Relaxed structures from a DFT study of RuCp2 adsorbed on Ge(100)-(2×1), with one Cl on each dimer atom

They can include metastable forms and reference structures, such as a clean host or a free molecule. Learned potentials proposed many of the starting structures, and made any amorphous part.

A slab (C10Cl8Ge56H26Ru), relaxed in r2SCAN+rVV10 with the first 32 atoms held:
101
Lattice="11.3135 0 0 0 11.3135 0 0 0 32" pbc="T T F"
H 3.676 0.848 5.005
H 9.331 0.846 5
H 4.809 1.98 5.005
H 10.467 1.982 5
H 0.846 3.675 5
H 6.505 3.676 5.005
H 1.982 4.811 5
H 7.637 4.809 5.005
H 3.675 6.503 5
H 9.333 6.505 5.005
H 4.811 7.639 5
H 10.465 7.637 5.005
H 0.848 9.333 5.005
H 6.503 9.331 5
H 1.98 10.465 5.005
H 7.639 10.467 5
Ge 2.828 0 5.937
Ge 8.485 0 5.937
Ge 0 2.828 5.937
Ge 5.657 2.828 5.937
Ge 2.828 5.657 5.937
Ge 8.485 5.657 5.937
Ge 0 8.485 5.937
Ge 5.657 8.485 5.937
Ge 1.414 1.414 7.351
Ge 7.071 1.414 7.351
Ge 4.243 4.243 7.351
Ge 9.899 4.243 7.351
Ge 1.414 7.071 7.351
Ge 7.071 7.071 7.351
Ge 4.243 9.899 7.351
Ge 9.899 9.899 7.351
Ge 11.293 0.02 8.757
Ge 2.809 2.848 8.756
Ge 8.504 2.81 8.757
Ge 0.019 5.638 8.757
Ge 5.637 5.677 8.758
Ge 2.847 8.467 8.757
Ge 8.465 8.505 8.757
Ge 5.675 11.295 8.757
Ge 4.242 1.415 10.092
Ge 7.07 4.243 10.093
Ge 9.898 7.072 10.093
Ge 1.413 9.9 10.094
Ge 9.899 1.415 10.242
Ge 1.414 4.244 10.241
Ge 4.242 7.072 10.242
Ge 7.07 9.899 10.241
Ge 2.827 0.003 11.467
Ge 5.657 2.829 11.467
Ge 8.485 5.657 11.467
Ge 11.311 8.486 11.467
Ge 8.483 0 11.694
Ge 0 2.831 11.694
Ge 2.827 5.658 11.695
Ge 5.656 8.487 11.695
Ge 1.474 1.355 13.007
Ge 7.009 1.477 13.008
Ge 4.307 4.183 13.007
Ge 9.837 4.304 13.008
Ge 7.131 7.006 13.006
Ge 1.351 7.137 13.007
Ge 9.959 9.839 13.008
Ge 4.176 9.963 13.007
Ge 5.132 0.524 14.256
Ge 3.351 2.309 14.257
Ge 7.962 3.352 14.261
Ge 6.179 5.134 14.266
Ge 10.79 6.181 14.256
Ge 9.005 7.962 14.256
Ge 2.303 9.012 14.262
Ge 0.52 10.793 14.257
Cl 5.641 0.006 16.285
Cl 2.845 2.836 16.284
Cl 8.475 2.838 16.288
Cl 5.652 5.662 16.29
Cl 11.309 5.672 16.285
Cl 2.828 8.487 16.286
Cl 8.479 8.469 16.284
Cl 0.003 11.311 16.282
H 2.886 5.745 17.288
H 5.574 8.43 17.288
C 2.903 5.791 18.365
C 5.528 8.413 18.364
H 1.361 7.348 18.825
H 3.972 9.956 18.824
H 4.449 4.265 18.907
H 7.053 6.867 18.908
C 3.731 5.005 19.223
C 2.094 6.639 19.18
C 6.313 7.586 19.224
C 4.68 9.223 19.18
Ru 4.199 7.119 19.531
C 2.421 6.377 20.545
C 4.941 8.897 20.545
C 3.432 5.368 20.572
C 5.95 7.885 20.572
H 1.981 6.857 21.406
H 4.462 9.337 21.405
H 3.889 4.952 21.456
H 6.365 7.428 21.457

A slab (C10Cl8Ge56H26Ru), relaxed in r2SCAN+rVV10 with the first 32 atoms held:
101
Lattice="11.3135 0 0 0 11.3135 0 0 0 32" pbc="T T F"
H 3.676 0.848 5.005
H 9.331 0.846 5
H 4.809 1.98 5.005
H 10.467 1.982 5
H 0.846 3.675 5
H 6.505 3.676 5.005
H 1.982 4.811 5
H 7.637 4.809 5.005
H 3.675 6.503 5
H 9.333 6.505 5.005
H 4.811 7.639 5
H 10.465 7.637 5.005
H 0.848 9.333 5.005
H 6.503 9.331 5
H 1.98 10.465 5.005
H 7.639 10.467 5
Ge 2.828 0 5.937
Ge 8.485 0 5.937
Ge 0 2.828 5.937
Ge 5.657 2.828 5.937
Ge 2.828 5.657 5.937
Ge 8.485 5.657 5.937
Ge 0 8.485 5.937
Ge 5.657 8.485 5.937
Ge 1.414 1.414 7.351
Ge 7.071 1.414 7.351
Ge 4.243 4.243 7.351
Ge 9.899 4.243 7.351
Ge 1.414 7.071 7.351
Ge 7.071 7.071 7.351
Ge 4.243 9.899 7.351
Ge 9.899 9.899 7.351
Ge 11.294 0.019 8.757
Ge 2.81 2.848 8.757
Ge 8.503 2.809 8.757
Ge 0.02 5.638 8.757
Ge 5.638 5.676 8.758
Ge 2.848 8.465 8.757
Ge 8.466 8.504 8.758
Ge 5.676 11.295 8.757
Ge 4.243 1.415 10.095
Ge 7.07 4.242 10.095
Ge 9.9 7.071 10.093
Ge 1.414 9.898 10.093
Ge 9.898 1.415 10.241
Ge 1.415 4.244 10.242
Ge 4.242 7.07 10.242
Ge 7.071 9.9 10.241
Ge 5.656 2.829 11.472
Ge 8.487 5.657 11.467
Ge 0 8.486 11.468
Ge 2.829 11.312 11.466
Ge 8.485 0 11.696
Ge -0.001 2.829 11.692
Ge 2.828 5.657 11.698
Ge 5.656 8.486 11.692
Ge 1.473 1.351 13.003
Ge 7.01 1.476 13.012
Ge 4.304 4.182 13.015
Ge 9.839 4.305 13.009
Ge 7.135 7.012 13.003
Ge 1.35 7.135 13.011
Ge 9.961 9.837 13.01
Ge 4.18 9.96 13.009
Ge 5.131 0.523 14.259
Ge 3.345 2.302 14.258
Ge 7.963 3.353 14.259
Ge 6.185 5.139 14.258
Ge 10.789 6.18 14.264
Ge 9.005 7.964 14.261
Ge 2.305 9.01 14.263
Ge 0.522 10.794 14.261
Cl 0.002 0.008 16.282
Cl 5.634 0.021 16.293
Cl 2.852 2.796 16.296
Cl 8.466 2.85 16.293
Cl 5.692 5.631 16.297
Cl 0.002 5.67 16.289
Cl 2.816 8.486 16.289
Cl 8.479 8.485 16.282
H 2.925 5.571 17.29
H 5.548 2.938 17.576
C 2.883 5.606 18.366
C 5.469 3.011 18.648
H 1.313 4.087 18.858
H 4.402 7.17 18.879
H 3.892 1.501 19.137
H 6.98 4.582 19.153
C 2.029 4.82 19.197
C 3.665 6.453 19.209
C 4.591 2.25 19.476
C 6.228 3.883 19.485
Ru 4.108 4.369 19.689
C 2.283 5.181 20.556
C 3.294 6.19 20.563
C 4.807 2.651 20.83
C 5.818 3.661 20.836
H 1.795 4.766 21.424
H 3.704 6.671 21.437
H 4.296 2.261 21.697
H 6.205 4.166 21.707

A slab (C10Cl8Ge56H26Ru), relaxed in r2SCAN+rVV10 with the first 32 atoms held:
101
Lattice="11.3135 0 0 0 11.3135 0 0 0 32" pbc="T T F"
H 3.676 0.848 5.005
H 9.331 0.846 5
H 4.809 1.98 5.005
H 10.467 1.982 5
H 0.846 3.675 5
H 6.505 3.676 5.005
H 1.982 4.811 5
H 7.637 4.809 5.005
H 3.675 6.503 5
H 9.333 6.505 5.005
H 4.811 7.639 5
H 10.465 7.637 5.005
H 0.848 9.333 5.005
H 6.503 9.331 5
H 1.98 10.465 5.005
H 7.639 10.467 5
Ge 2.828 0 5.937
Ge 8.485 0 5.937
Ge 0 2.828 5.937
Ge 5.657 2.828 5.937
Ge 2.828 5.657 5.937
Ge 8.485 5.657 5.937
Ge 0 8.485 5.937
Ge 5.657 8.485 5.937
Ge 1.414 1.414 7.351
Ge 7.071 1.414 7.351
Ge 4.243 4.243 7.351
Ge 9.899 4.243 7.351
Ge 1.414 7.071 7.351
Ge 7.071 7.071 7.351
Ge 4.243 9.899 7.351
Ge 9.899 9.899 7.351
Ge 11.294 0.019 8.757
Ge 2.809 2.848 8.757
Ge 8.504 2.81 8.757
Ge 0.018 5.638 8.757
Ge 5.638 5.676 8.758
Ge 2.848 8.466 8.757
Ge 8.466 8.504 8.758
Ge 5.676 11.293 8.757
Ge 4.242 1.413 10.092
Ge 7.071 4.243 10.095
Ge 9.899 7.07 10.095
Ge 1.415 9.899 10.093
Ge 9.899 1.415 10.241
Ge 1.413 4.242 10.241
Ge 4.243 7.072 10.242
Ge 7.07 9.898 10.242
Ge 2.828 0 11.468
Ge 5.657 2.827 11.466
Ge 8.484 5.658 11.472
Ge 0.002 8.485 11.466
Ge 8.485 0.001 11.692
Ge 0 2.828 11.695
Ge 2.828 5.657 11.692
Ge 5.657 8.485 11.698
Ge 1.476 1.352 13.01
Ge 7.008 1.475 13.008
Ge 4.302 4.179 13.003
Ge 9.838 4.304 13.011
Ge 7.132 7.009 13.015
Ge 1.354 7.133 13.008
Ge 9.963 9.84 13.003
Ge 4.179 9.963 13.01
Ge 5.133 0.524 14.263
Ge 3.35 2.308 14.261
Ge 7.96 3.351 14.258
Ge 6.174 5.129 14.258
Ge 10.791 6.182 14.258
Ge 9.012 7.968 14.258
Ge 2.304 9.008 14.263
Ge 0.52 10.792 14.261
Cl 2.83 2.835 16.282
Cl 8.464 2.847 16.292
Cl 5.681 5.622 16.296
Cl 11.295 5.678 16.292
Cl 2.829 8.497 16.288
Cl 8.519 8.459 16.296
Cl 5.645 11.312 16.288
Cl 11.307 11.311 16.282
H 5.745 8.392 17.29
H 8.375 5.762 17.574
C 5.708 8.431 18.366
C 8.299 5.839 18.646
H 4.141 6.912 18.87
H 7.229 9.998 18.866
H 6.725 4.329 19.145
H 9.811 7.413 19.141
C 4.858 7.647 19.204
C 6.494 9.282 19.201
C 7.424 5.08 19.48
C 9.06 6.715 19.477
Ru 6.941 7.199 19.687
C 5.119 8.013 20.56
C 6.13 9.023 20.558
C 7.644 5.486 20.831
C 8.655 6.497 20.83
H 4.636 7.601 21.432
H 6.544 9.508 21.429
H 7.137 5.098 21.701
H 9.044 7.005 21.699

A slab (C10Cl8Ge56H26Ru), relaxed in r2SCAN+rVV10 with the first 32 atoms held:
101
Lattice="11.3135 0 0 0 11.3135 0 0 0 32" pbc="T T F"
H 3.676 0.848 5.005
H 9.331 0.846 5
H 4.809 1.98 5.005
H 10.467 1.982 5
H 0.846 3.675 5
H 6.505 3.676 5.005
H 1.982 4.811 5
H 7.637 4.809 5.005
H 3.675 6.503 5
H 9.333 6.505 5.005
H 4.811 7.639 5
H 10.465 7.637 5.005
H 0.848 9.333 5.005
H 6.503 9.331 5
H 1.98 10.465 5.005
H 7.639 10.467 5
Ge 2.828 0 5.937
Ge 8.485 0 5.937
Ge 0 2.828 5.937
Ge 5.657 2.828 5.937
Ge 2.828 5.657 5.937
Ge 8.485 5.657 5.937
Ge 0 8.485 5.937
Ge 5.657 8.485 5.937
Ge 1.414 1.414 7.351
Ge 7.071 1.414 7.351
Ge 4.243 4.243 7.351
Ge 9.899 4.243 7.351
Ge 1.414 7.071 7.351
Ge 7.071 7.071 7.351
Ge 4.243 9.899 7.351
Ge 9.899 9.899 7.351
Ge 11.302 0.016 8.756
Ge 2.81 2.843 8.766
Ge 8.506 2.809 8.756
Ge 0.02 5.635 8.753
Ge 5.633 5.684 8.754
Ge 2.85 8.465 8.758
Ge 8.457 8.507 8.761
Ge 5.675 11.295 8.756
Ge 4.243 1.401 10.105
Ge 7.069 4.251 10.079
Ge 9.9 7.069 10.081
Ge 1.425 9.902 10.098
Ge 9.906 1.411 10.234
Ge 1.413 4.248 10.246
Ge 4.242 7.073 10.249
Ge 7.055 9.901 10.252
Ge 0 8.482 11.447
Ge 5.654 2.843 11.451
Ge 8.488 5.655 11.454
Ge 2.849 11.288 11.499
Ge 8.49 0.002 11.683
Ge 0.005 2.82 11.693
Ge 2.814 5.673 11.704
Ge 5.632 8.498 11.721
Ge 1.484 1.338 13.004
Ge 7.015 1.492 12.977
Ge 4.296 4.183 12.999
Ge 9.829 4.293 12.996
Ge 7.136 7.014 12.989
Ge 1.363 7.189 13.01
Ge 9.971 9.834 12.981
Ge 4.125 9.909 13.104
Ge 5.162 0.522 14.224
Ge 6.168 5.152 14.233
Ge 10.807 6.168 14.213
Ge 9.024 7.952 14.233
Ge 3.362 2.294 14.26
Ge 7.946 3.368 14.261
Ge 0.517 10.785 14.251
Ge 2.282 8.953 14.471
Cl 10.966 0.296 16.074
Cl 5.943 0.176 16.224
Cl 0.051 5.629 16.232
Cl 5.57 5.716 16.227
Cl 2.877 2.775 16.309
Cl 8.443 2.969 16.321
H 2.706 7.196 16.256
Cl 8.536 8.451 16.286
C 2.6 8.272 16.381
H 4.783 8.789 16.807
C 3.744 8.954 17.055
H 0.486 8.302 17.263
C 1.49 8.702 17.294
C 3.255 10.108 17.715
C 1.839 9.946 17.868
H 3.836 10.954 18.044
H 1.166 10.648 18.333
Cl 2.977 6.148 18.448
Ru 2.856 8.488 19.076
H 4.188 10.63 20.517
H 5.291 8.171 20.738
C 3.656 9.707 20.691
C 4.243 8.414 20.813
H 1.522 10.381 20.828
C 2.238 9.574 20.856
C 3.179 7.499 21.047
H 3.287 6.429 21.109
C 1.94 8.199 21.082
H 0.965 7.768 21.245
